Relaxed structures from a DFT study of these cases:
- N on O's site near the interface of amorphous HfO2 on amorphous InGa3Zn2O8
- N on O's site with added H near the interface of amorphous HfO2 on amorphous InGa3Zn2O8

They can include metastable forms and reference structures, such as a clean host or a free molecule. Learned potentials proposed many of the starting structures, and made any amorphous part.

A periodic cell (Ga30HHf40In10NO159Zn20, charge +2), relaxed in r2SCAN:
261
Lattice="11 0 0 0 11 0 0 0 25.96" pbc="T T T"
O 6.294 8.38 0.024
Ga 0.861 4.836 0.207
O 0.607 1.322 0.385
Ga 1.809 9.355 0.564
O 4.523 5.728 0.741
O 4.292 10.981 0.666
O 0.457 8.115 0.881
O 3.442 8.445 0.915
Zn 4.761 1.89 0.973
O 10.274 5.842 0.97
In 9.732 2.424 1.098
O 7.679 9.951 1.328
Zn 7.262 0.836 1.714
O 1.837 5.519 1.68
O 7.182 5.858 1.705
Zn 7.081 7.957 1.777
In 9.818 9.788 1.817
O 1.083 10.381 1.958
Ga 1.412 1.299 2.123
Zn 5.709 4.564 2.078
Ga 4.499 9.768 2.095
O 3.161 2.034 2.163
O 6.228 2.607 2.151
Ga 0.531 6.782 2.287
O 8.979 7.79 2.341
O 0.591 3.042 2.382
O 9.33 0.827 2.462
Ga 8.9 5.607 2.528
In 3.485 6.757 2.472
O 8.895 3.717 2.557
Zn 2.632 3.84 2.707
O 5.239 8.078 2.862
O 5.797 0.06 2.977
O 1.738 7.864 3.17
O 4.248 4.885 3.383
O 3.379 10.182 3.506
Zn 7.571 2.844 3.644
O 10.591 5.816 3.569
Zn 4.087 1.034 3.69
Ga 1.536 9.672 3.75
Ga 0.156 4.076 3.888
O 10.331 9.617 3.978
O 1.174 0.768 4.064
O 8.175 6.04 4.288
In 10.087 0.778 4.5
In 9.06 7.942 4.503
Ga 6.76 10.644 4.474
O 1.889 4.274 4.569
Ga 5.455 7.876 4.72
O 7.105 8.88 4.704
O 8.024 0.984 4.92
O 3.477 6.879 4.882
O 10.232 2.961 5.022
O 6.651 3.53 5.143
O 3.694 2.079 5.193
Ga 3.471 5.026 5.173
Ga 7.224 5.188 5.559
O 1.663 9.352 5.626
O 5.891 6.421 5.718
O 5.886 0.247 5.976
In 1.909 1.296 5.974
Ga 2.757 8.002 6.123
Zn 5.084 2.904 6.165
O 4.574 8.685 6.354
O 10.787 0.327 6.546
O 9.738 7.904 6.465
Zn 0.019 9.325 6.67
Ga 7.466 1.128 6.757
Ga 10.417 3.4 6.793
O 4.079 4.514 6.859
Ga 4.749 10.377 7.101
O 1.038 2.677 7.312
O 10.512 5.148 7.284
O 7.921 5.193 7.292
Zn 5.644 7.206 7.419
N 3.092 0.233 7.464
O 6.283 2.306 7.606
O 9.057 2.312 7.561
Ga 9.114 6.616 7.625
O 2.03 7.415 7.706
O 8.293 10.757 7.779
H 3.394 1.081 7.966
Ga 9.915 0.613 8.2
Zn 0.928 5.862 8.248
O 7.395 7.638 8.231
O 5.769 10.398 8.645
In 7.684 3.612 8.684
O 0.381 9.813 8.657
Ga 4.183 4.639 8.789
Ga 7.452 9.409 8.846
O 4.54 6.645 8.899
Ga 2.175 10.349 8.89
Zn 1.679 2.656 9.043
O 3.746 2.807 9.138
Zn 5.498 1.525 9.213
O 10.192 6.889 9.217
Ga 2.84 7.379 9.442
O 5.987 4.599 9.605
O 2.365 5.437 9.578
O 3.431 9.17 9.587
O 1.921 0.767 10.011
O 9.905 1.009 10.031
Ga 10.717 8.67 10.001
O 7.172 2.034 10.102
O 8.944 9.327 10.115
In 6.32 6.628 10.186
O 8.851 4.152 10.451
O 6.428 8.812 10.487
O 1.33 7.812 10.6
Ga 4.875 9.876 10.611
Ga 9.554 5.861 10.684
O 4.833 0.709 10.791
O 1.144 3.144 10.789
Ga 8.317 0.91 11.019
Zn 0.459 0.409 11.154
In 3.276 2.001 11.221
O 8.144 6.852 11.199
Ga 1.847 4.826 11.408
Zn 7.225 3.475 11.567
O 3.55 4.043 11.66
O 10.972 5.311 11.693
Ga 7.968 8.797 11.674
O 5.07 6.712 11.878
O 0.055 9.578 11.858
In 10.275 3.133 12.038
O 7.71 10.658 12.218
O 4.569 9.435 12.383
O 8.34 2.091 12.499
Ga 4.726 5.076 12.533
Ga 1.124 8.033 12.491
O 10.969 1.274 12.825
O 2.101 6.314 12.818
O 2.827 0.933 12.947
O 6.231 4.142 12.977
Zn 5.691 8.073 13.172
O 1.274 3.699 13.353
O 10.581 7.399 13.416
O 7.593 8.23 13.378
Zn 10.356 10.39 13.477
Zn 3.452 10.217 13.638
O 9.693 4.19 13.814
Hf 0.244 5.505 13.878
O 2.12 8.626 14.031
Hf 7.403 0.802 14.097
Hf 1.548 1.916 14.122
O 4.287 5.247 14.374
Zn 8.939 7.454 14.56
O 5.718 2.025 14.708
Hf 3.169 6.927 14.711
O 8.908 10.663 14.743
O 4.92 7.957 14.941
O 0.529 10.796 15.048
Hf 5.726 4.018 15.05
O 8.454 2.128 15.336
O 6.111 10.612 15.265
O 1.652 5.678 15.369
O 3.019 2.433 15.507
O 3.295 10.569 15.53
O 7.317 5.064 15.596
O 10.058 5.951 15.615
O 0.386 2.188 15.774
Hf 9.117 4.081 15.814
Hf 9.927 0.843 16.113
Hf 4.588 0.993 16.116
O 7.946 7.891 16.154
Hf 1.553 9.463 16.166
Hf 6.158 8.868 16.425
O 2.698 7.688 16.595
O 10.982 8.109 16.704
O 5.392 3.939 17.032
O 10.944 4.124 17.056
Hf 0.671 6.205 17.085
Hf 1.816 2.99 17.16
O 5.457 7.184 17.535
O 10.121 10.383 17.508
O 5.934 1.202 17.616
O 8.424 4.271 17.724
Hf 6.838 5.628 17.802
Hf 9.13 8.498 17.753
O 9.502 1.835 17.885
O 3.481 1.873 17.9
O 4.935 9.712 17.924
O 7.483 9.701 17.9
O 2.144 10.098 17.901
O 2.172 4.828 18.017
Hf 3.672 8.087 18.432
O 1.023 1.787 18.575
O 8.225 6.85 18.683
Hf 5.262 2.841 18.805
Hf 10.042 3.648 18.902
O 10.742 5.765 18.911
O 1.65 7.509 18.99
Hf 6.4 10.94 19.225
Hf 10.066 0.426 19.258
Hf 2.658 0.503 19.33
O 6.054 4.776 19.42
O 10.131 8.434 19.553
O 3.835 6.458 19.676
O 6.904 2.09 19.802
Hf 1.771 5.613 19.924
O 4.614 0.929 20
O 3.247 9.413 20.099
O 8.356 10.8 20.12
O 0.764 10.784 20.187
O 0.712 3.905 20.336
O 8.835 4.53 20.264
O 4.169 3.441 20.432
Hf 9.458 6.5 20.449
O 9.832 2.09 20.473
Hf 0.964 8.769 20.522
O 6.133 9.745 20.938
O 2.343 1.61 21.141
Hf 4.749 5.316 21.177
Hf 7.623 3.239 21.288
O 0.407 6.785 21.279
O 8.049 7.684 21.321
Hf 0.536 2.294 21.543
O 2.67 5.597 21.748
Hf 8.097 9.628 21.807
Hf 4.364 9.04 21.867
O 10.262 9.461 21.947
Hf 4.192 2.001 21.996
O 6.641 4.888 21.983
O 5.294 7.174 22.019
O 2.276 8.435 22.164
O 6.212 2.142 22.509
O 9.136 5.708 22.473
O 4.21 10.957 22.523
O 4.234 3.972 22.901
Hf 7.232 6.665 22.942
O 8.694 2.802 22.955
O 0.466 3.477 23.141
Hf 1.619 6.761 23.086
O 0.416 0.931 23.239
O 7.191 8.7 23.498
O 8.654 10.766 23.492
Hf 10.655 10.146 23.75
Hf 9.647 4.375 23.885
O 3.16 1.715 24.026
O 0.331 8.201 23.995
O 4.282 8.917 24.024
Hf 7.09 2.189 24.399
O 3.097 6.354 24.419
O 0.307 5.787 24.533
O 5.789 5.958 24.468
Hf 3.912 10.858 24.558
O 6.06 0.307 24.681
Hf 1.259 2.172 24.671
O 8.472 6.563 24.737
Hf 4.127 4.472 24.792
O 1.916 10.291 24.963
O 8.023 3.909 25.079
Hf 7.487 9.952 25.13
O 5.418 2.999 25.404
Hf 10.179 7.346 25.408
Hf 4.623 7.446 25.355
O 10.663 3.493 25.54
O 2.322 3.814 25.487
O 9.576 9.411 25.508
Zn 7.188 5.468 25.805
O 8.175 1.254 25.916

A periodic cell (Ga30HHf40In10NO159Zn20, charge +1, net moment 1 μB), relaxed in r2SCAN:
261
Lattice="11 0 0 0 11 0 0 0 25.96" pbc="T T T"
O 6.253 8.422 0.029
Ga 0.878 4.85 0.159
O 0.659 1.336 0.395
Ga 1.821 9.387 0.551
O 4.285 0.016 0.679
O 4.533 5.754 0.75
O 0.436 8.173 0.876
O 3.447 8.469 0.907
Zn 4.817 1.898 1.022
O 10.287 5.86 0.951
In 9.787 2.414 1.085
O 7.745 9.971 1.304
O 1.844 5.555 1.636
Zn 7.324 0.846 1.679
O 7.197 5.827 1.696
Zn 7.079 7.998 1.772
In 9.836 9.801 1.792
Zn 5.715 4.567 2.048
O 1.133 10.398 1.973
Ga 1.462 1.3 2.122
O 6.336 2.642 2.124
Ga 4.515 9.782 2.083
O 3.215 2.046 2.244
Ga 0.541 6.811 2.248
O 0.668 3.088 2.329
In 3.506 6.782 2.447
O 8.99 7.775 2.355
O 9.401 0.86 2.488
Ga 8.895 5.709 2.509
Zn 2.606 3.894 2.618
O 9.095 3.772 2.705
O 5.259 8.085 2.86
O 5.8 0.069 2.966
O 1.762 7.872 3.125
O 4.239 4.881 3.35
O 3.399 10.139 3.524
Zn 7.609 2.834 3.627
O 10.629 5.885 3.577
Ga 10.895 4.069 3.701
Ga 1.561 9.652 3.742
Zn 4.076 0.967 3.76
O 10.395 9.604 3.943
O 1.21 0.863 4.054
O 8.206 6.045 4.306
Ga 6.811 10.656 4.426
In 10.131 0.703 4.545
In 9.12 7.936 4.504
O 1.917 4.196 4.582
Ga 5.517 7.897 4.703
O 7.16 8.89 4.676
O 3.429 6.87 4.85
O 8.057 1.007 4.908
O 10.451 2.923 5.083
O 6.644 3.546 5.093
Ga 3.536 5.062 5.135
O 3.764 1.882 5.375
In 1.775 2.3 5.513
Ga 7.226 5.186 5.547
O 1.631 9.269 5.609
O 5.859 6.393 5.676
O 5.928 0.216 5.936
Ga 2.768 7.961 6.139
Zn 5.116 2.931 6.192
O 4.608 8.637 6.305
H 2.44 10.845 6.412
O 9.725 7.915 6.477
O 10.691 0.272 6.567
Zn 0.01 9.327 6.713
Ga 7.471 1.114 6.754
O 4.037 4.495 6.831
Ga 10.332 3.462 6.864
Ga 4.816 10.334 7.054
O 7.908 5.183 7.283
O 10.49 5.213 7.27
N 2.991 10.819 7.271
O 0.972 2.745 7.353
Zn 5.653 7.167 7.405
O 6.299 2.292 7.583
O 9.031 2.325 7.562
Ga 9.08 6.638 7.642
O 2.026 7.416 7.722
O 8.253 10.765 7.822
Ga 9.892 0.6 8.212
O 7.383 7.64 8.221
Zn 0.887 5.887 8.309
O 5.741 10.375 8.609
In 7.637 3.599 8.701
O 0.35 9.791 8.687
Ga 4.162 4.642 8.801
O 4.524 6.639 8.874
Ga 7.415 9.408 8.873
Ga 2.141 10.3 8.91
Zn 1.758 2.612 9.018
O 3.749 2.828 9.124
Zn 5.457 1.488 9.181
O 10.173 6.894 9.233
Ga 2.834 7.369 9.466
O 5.964 4.609 9.588
O 2.352 5.438 9.595
O 3.422 9.161 9.601
O 1.934 0.758 9.952
O 9.893 1.003 10.034
Ga 10.686 8.672 10.048
O 7.148 2.029 10.101
O 8.913 9.322 10.145
In 6.29 6.626 10.204
O 8.839 4.148 10.441
O 6.394 8.816 10.488
O 1.316 7.806 10.608
Ga 9.529 5.856 10.7
Ga 4.83 9.864 10.693
O 4.81 0.685 10.781
O 1.132 3.111 10.765
Ga 8.291 0.909 11.016
Zn 0.475 0.441 11.141
In 3.294 1.984 11.214
O 8.116 6.845 11.19
Ga 1.831 4.778 11.429
Zn 7.21 3.447 11.568
O 3.547 4.017 11.662
O 10.959 5.295 11.688
Ga 7.923 8.793 11.703
O 5.041 6.681 11.874
O 0.077 9.594 11.856
In 10.258 3.128 12.026
O 7.661 10.667 12.216
O 4.5 9.356 12.409
O 8.341 2.084 12.502
Ga 4.716 5.054 12.537
Ga 1.128 8.023 12.501
O 10.961 1.275 12.816
O 2.099 6.305 12.824
O 2.785 0.918 12.923
O 6.236 4.138 12.977
Zn 5.675 8.041 13.206
O 1.284 3.707 13.324
O 10.572 7.387 13.396
O 7.578 8.226 13.397
Zn 10.366 10.397 13.472
Zn 3.438 10.21 13.648
O 9.702 4.181 13.82
Hf 0.242 5.506 13.878
Hf 7.399 0.792 14.091
Hf 1.54 1.921 14.106
O 2.089 8.606 14.067
O 4.292 5.228 14.383
Zn 8.91 7.426 14.543
O 5.711 2.021 14.704
Hf 3.17 6.914 14.718
O 8.917 10.666 14.732
Hf 5.751 4.014 15.046
O 4.909 7.931 14.982
O 0.541 10.815 15.049
O 8.444 2.125 15.341
O 6.113 10.607 15.265
O 1.657 5.653 15.372
O 3.006 2.414 15.499
O 3.294 10.559 15.54
O 7.344 5.053 15.598
O 10.073 5.939 15.621
O 0.358 2.224 15.747
Hf 9.145 4.064 15.824
Hf 9.93 0.848 16.102
Hf 4.593 0.977 16.114
O 7.945 7.859 16.171
Hf 1.552 9.461 16.161
Hf 6.166 8.857 16.423
O 2.688 7.666 16.607
O 10.986 8.104 16.701
O 5.405 3.958 17.029
O 10.963 4.124 17.079
Hf 0.688 6.207 17.086
Hf 1.821 2.992 17.15
O 10.138 10.381 17.491
O 5.952 1.217 17.601
O 5.477 7.193 17.561
O 8.444 4.276 17.738
Hf 9.136 8.493 17.741
Hf 6.859 5.636 17.797
O 9.517 1.837 17.878
O 3.497 1.877 17.891
O 4.942 9.725 17.913
O 7.5 9.709 17.882
O 2.149 10.08 17.906
O 2.192 4.822 18.02
Hf 3.686 8.087 18.431
O 1.044 1.774 18.558
O 8.245 6.851 18.695
Hf 5.28 2.85 18.79
Hf 10.057 3.651 18.913
O 10.76 5.769 18.921
O 1.659 7.515 18.992
Hf 10.079 0.42 19.242
Hf 6.412 10.944 19.196
Hf 2.685 0.497 19.313
O 6.089 4.774 19.421
O 10.142 8.443 19.544
O 3.842 6.461 19.673
O 6.921 2.104 19.79
Hf 1.79 5.621 19.922
O 4.639 0.936 19.987
O 3.268 9.427 20.094
O 8.364 10.81 20.106
O 0.778 10.798 20.191
O 0.743 3.896 20.33
O 8.877 4.537 20.302
O 4.194 3.447 20.428
O 9.867 2.081 20.453
Hf 9.47 6.515 20.453
Hf 0.974 8.777 20.508
O 6.138 9.744 20.902
O 2.382 1.592 21.133
Hf 4.753 5.331 21.165
Hf 7.608 3.261 21.274
O 0.413 6.796 21.281
O 8.055 7.692 21.325
Hf 0.575 2.271 21.512
O 2.671 5.595 21.749
Hf 8.088 9.64 21.788
Hf 4.383 9.053 21.859
O 10.261 9.46 21.928
Hf 4.228 2.01 21.985
O 6.648 4.914 21.983
O 5.29 7.184 22.018
O 2.292 8.447 22.147
O 6.239 2.148 22.516
O 9.141 5.749 22.532
O 4.268 10.97 22.531
O 8.721 2.788 22.914
O 4.255 3.97 22.9
Hf 7.229 6.693 22.951
O 0.519 3.456 23.121
Hf 1.645 6.773 23.067
O 0.434 0.93 23.23
O 7.12 8.744 23.455
O 8.657 10.762 23.475
Hf 10.655 10.153 23.72
Hf 9.702 4.332 23.817
O 3.195 1.722 24.018
O 0.362 8.221 23.986
O 4.261 8.93 24.02
Hf 7.122 2.226 24.405
O 3.095 6.347 24.424
O 0.306 5.794 24.505
O 5.787 5.97 24.468
Hf 3.954 10.873 24.561
O 6.104 0.334 24.731
Hf 1.3 2.156 24.658
Hf 4.15 4.476 24.774
O 8.411 6.764 24.78
O 8.046 3.993 24.993
O 1.947 10.335 24.964
Hf 7.501 9.929 25.118
Hf 4.623 7.46 25.345
O 5.446 3.022 25.43
Hf 10.191 7.366 25.378
O 10.681 3.496 25.519
O 2.344 3.809 25.488
O 9.603 9.442 25.478
Zn 7.225 5.525 25.782
O 8.257 1.359 25.899

A periodic cell (Ga30HHf40In10NO159Zn20, charge +2), relaxed in r2SCAN:
261
Lattice="11 0 0 0 11 0 0 0 25.96" pbc="T T T"
O 6.033 8.549 0.043
O 8.211 1.435 0.076
Ga 0.864 4.9 0.182
O 0.611 1.326 0.398
Ga 1.838 9.431 0.519
O 4.299 0.051 0.669
O 0.589 8.092 0.697
O 4.464 5.816 0.817
Zn 4.787 1.944 0.869
O 10.165 5.893 0.913
O 3.415 8.509 0.988
In 9.792 2.435 1.118
O 7.854 9.674 1.257
Zn 7.402 0.57 1.6
In 9.955 9.841 1.624
O 1.742 5.619 1.704
O 7.249 6.005 1.698
Zn 6.96 7.964 1.699
Zn 5.606 4.711 2.034
O 1.082 10.401 1.976
Ga 1.453 1.327 2.105
O 3.149 2.114 2.087
Ga 4.486 9.814 2.08
O 5.895 2.767 2.293
Ga 0.391 6.97 2.306
O 0.584 3.043 2.386
O 9.408 0.72 2.488
O 8.832 3.691 2.503
Zn 2.617 3.934 2.515
Ga 8.956 5.552 2.506
O 9.677 7.95 2.527
In 3.373 6.859 2.582
O 5.971 0.034 2.855
O 5.197 8.113 2.936
O 1.674 8.018 3.232
Zn 4.427 1.301 3.443
O 4.114 4.964 3.389
Zn 7.414 2.893 3.487
O 3.437 10.376 3.495
O 10.651 5.718 3.564
Ga 1.622 9.836 3.795
Ga 0.193 4.021 3.922
O 1.239 0.864 4.086
O 8.218 6.165 4.21
Ga 6.859 10.635 4.409
In 10.137 0.798 4.512
In 9.302 7.959 4.556
O 7.314 8.883 4.603
O 10.718 9.677 4.553
O 1.918 3.907 4.705
Ga 5.724 7.899 4.697
O 8.095 0.914 4.968
O 3.077 6.725 4.969
O 4.119 2.182 5.069
O 10.231 2.931 5.054
O 6.861 3.551 5.148
Ga 3.428 4.952 5.176
Ga 7.359 5.233 5.497
In 2.236 1.884 5.64
O 5.863 6.328 5.593
O 5.897 0.138 5.882
O 2.06 9.628 6.008
Zn 5.294 3.109 6.21
O 4.674 8.548 6.248
Ga 2.857 7.893 6.279
O 9.811 7.842 6.538
Zn 0.033 9.349 6.633
O 10.646 0.376 6.721
Ga 7.415 1.042 6.741
Ga 10.379 3.354 6.84
H 0.368 1.03 6.933
O 4.051 4.499 6.87
Ga 4.667 10.303 6.935
N 2.731 10.698 6.884
O 1.01 2.458 7.235
O 10.539 5.077 7.339
O 7.927 5.198 7.275
Zn 5.655 7.032 7.368
O 6.325 2.258 7.584
O 9.076 2.283 7.667
Ga 9.078 6.621 7.696
O 1.95 7.446 7.785
O 8.207 10.702 7.814
O 7.347 7.62 8.192
Ga 9.741 0.538 8.414
Zn 0.867 5.864 8.371
O 5.624 10.385 8.497
In 7.659 3.573 8.698
O 0.261 9.787 8.651
Ga 2.1 10.278 8.724
Ga 4.131 4.614 8.829
Ga 7.303 9.38 8.849
O 4.491 6.631 8.854
Zn 1.718 2.58 8.975
O 3.717 2.786 9.086
Zn 5.446 1.431 9.158
O 10.152 6.854 9.262
Ga 2.804 7.363 9.51
O 3.359 9.169 9.533
O 5.954 4.588 9.551
O 2.351 5.42 9.624
O 1.911 0.705 9.834
Ga 10.648 8.668 10.046
O 7.129 1.992 10.099
O 8.856 9.305 10.122
O 9.856 0.975 10.179
In 6.245 6.606 10.188
O 6.323 8.828 10.449
O 8.795 4.124 10.472
O 1.273 7.788 10.616
O 1.121 3.062 10.723
Ga 9.492 5.832 10.736
Ga 4.73 9.844 10.672
O 4.8 0.659 10.784
Ga 8.217 0.884 11.089
Zn 0.554 0.401 11.17
In 3.261 1.948 11.161
O 8.068 6.838 11.16
Ga 1.81 4.718 11.449
Zn 7.156 3.425 11.561
O 3.539 3.972 11.643
O 10.929 5.231 11.684
Ga 7.869 8.777 11.687
O 4.985 6.648 11.842
O 0.038 9.571 11.86
In 10.209 3.086 12.017
O 7.603 10.624 12.254
O 4.389 9.286 12.367
O 8.26 2.069 12.55
Ga 4.68 5.027 12.539
Ga 1.076 7.988 12.505
O 2.672 0.851 12.831
O 10.912 1.254 12.806
O 2.064 6.27 12.822
O 6.215 4.138 12.979
Zn 5.613 8.019 13.175
O 1.272 3.667 13.288
O 10.51 7.322 13.363
O 7.517 8.181 13.375
Zn 10.314 10.395 13.46
Zn 3.371 10.18 13.616
O 9.685 4.131 13.834
Hf 0.216 5.458 13.876
Hf 7.362 0.784 14.118
Hf 1.508 1.88 14.095
O 2.023 8.567 14.074
O 4.267 5.201 14.382
Zn 8.86 7.376 14.515
O 5.671 2.008 14.722
Hf 3.134 6.883 14.712
O 8.889 10.646 14.746
Hf 5.744 4 15.046
O 4.875 7.904 14.962
O 0.523 10.825 15.035
O 6.069 10.584 15.244
O 8.403 2.102 15.372
O 1.637 5.602 15.367
O 2.964 2.356 15.484
O 3.25 10.536 15.5
O 7.348 5.023 15.607
O 10.065 5.897 15.624
O 0.298 2.249 15.711
Hf 9.146 4.023 15.849
Hf 9.911 0.836 16.099
Hf 4.565 0.928 16.12
Hf 1.519 9.444 16.144
O 7.923 7.804 16.159
Hf 6.15 8.833 16.383
O 2.654 7.641 16.593
O 10.96 8.081 16.675
O 5.391 3.994 17.031
Hf 1.801 2.973 17.136
O 10.95 4.099 17.111
Hf 0.672 6.186 17.071
O 10.153 10.366 17.482
O 5.967 1.242 17.575
O 5.465 7.212 17.561
Hf 9.124 8.482 17.709
O 8.434 4.276 17.775
Hf 6.848 5.643 17.776
O 7.492 9.704 17.823
O 4.918 9.768 17.834
O 9.515 1.831 17.882
O 3.501 1.867 17.875
O 2.163 10.036 17.891
O 2.186 4.803 18.003
Hf 3.667 8.103 18.407
O 1.05 1.73 18.529
O 8.237 6.852 18.698
Hf 5.286 2.854 18.771
Hf 10.04 3.646 18.937
O 10.747 5.759 18.918
O 1.645 7.508 18.978
Hf 6.409 10.942 19.137
Hf 10.096 0.413 19.231
Hf 2.704 0.47 19.29
O 6.092 4.787 19.419
O 10.129 8.426 19.514
O 3.829 6.457 19.639
O 6.923 2.13 19.8
Hf 1.787 5.612 19.891
O 4.657 0.93 19.966
O 3.295 9.424 20.077
O 8.35 10.808 20.053
O 0.804 10.784 20.166
O 0.761 3.873 20.306
O 4.198 3.43 20.412
O 8.921 4.545 20.406
Hf 9.462 6.533 20.434
O 9.891 2.06 20.461
Hf 0.966 8.77 20.481
O 6.123 9.703 20.8
O 2.408 1.551 21.125
Hf 4.747 5.324 21.117
Hf 7.586 3.264 21.301
O 0.388 6.777 21.272
O 8.053 7.67 21.347
Hf 0.613 2.259 21.495
O 2.663 5.58 21.717
Hf 8.053 9.63 21.709
O 10.251 9.482 21.838
Hf 4.402 9.038 21.854
Hf 4.245 1.993 21.964
O 6.635 4.924 21.995
O 5.257 7.15 22
O 2.298 8.425 22.097
O 4.343 10.96 22.531
O 6.243 2.15 22.553
O 9.089 5.815 22.758
O 8.719 2.743 22.938
O 4.239 3.961 22.873
Hf 7.157 6.718 22.973
Hf 1.637 6.763 23.022
O 0.577 3.44 23.113
O 0.442 0.942 23.224
O 6.888 8.8 23.302
O 8.64 10.662 23.435
Hf 10.659 10.154 23.636
Hf 9.75 4.265 23.805
O 0.341 8.22 23.881
O 3.238 1.721 24.026
O 4.152 8.9 24.017
Hf 7.144 2.214 24.43
O 3.071 6.306 24.399
O 0.306 5.797 24.507
O 5.774 6 24.531
Hf 4.015 10.853 24.552
Hf 1.332 2.134 24.675
Hf 4.137 4.473 24.726
O 6.204 0.27 24.77
O 8.236 7.237 24.898
O 8.072 4.058 24.984
Hf 7.509 9.708 25.02
O 1.979 10.412 24.962
Hf 10.203 7.382 25.311
O 5.487 3.051 25.375
Hf 4.509 7.446 25.392
O 9.702 9.52 25.434
O 10.713 3.504 25.527
O 2.349 3.821 25.523
Zn 7.325 5.621 25.768
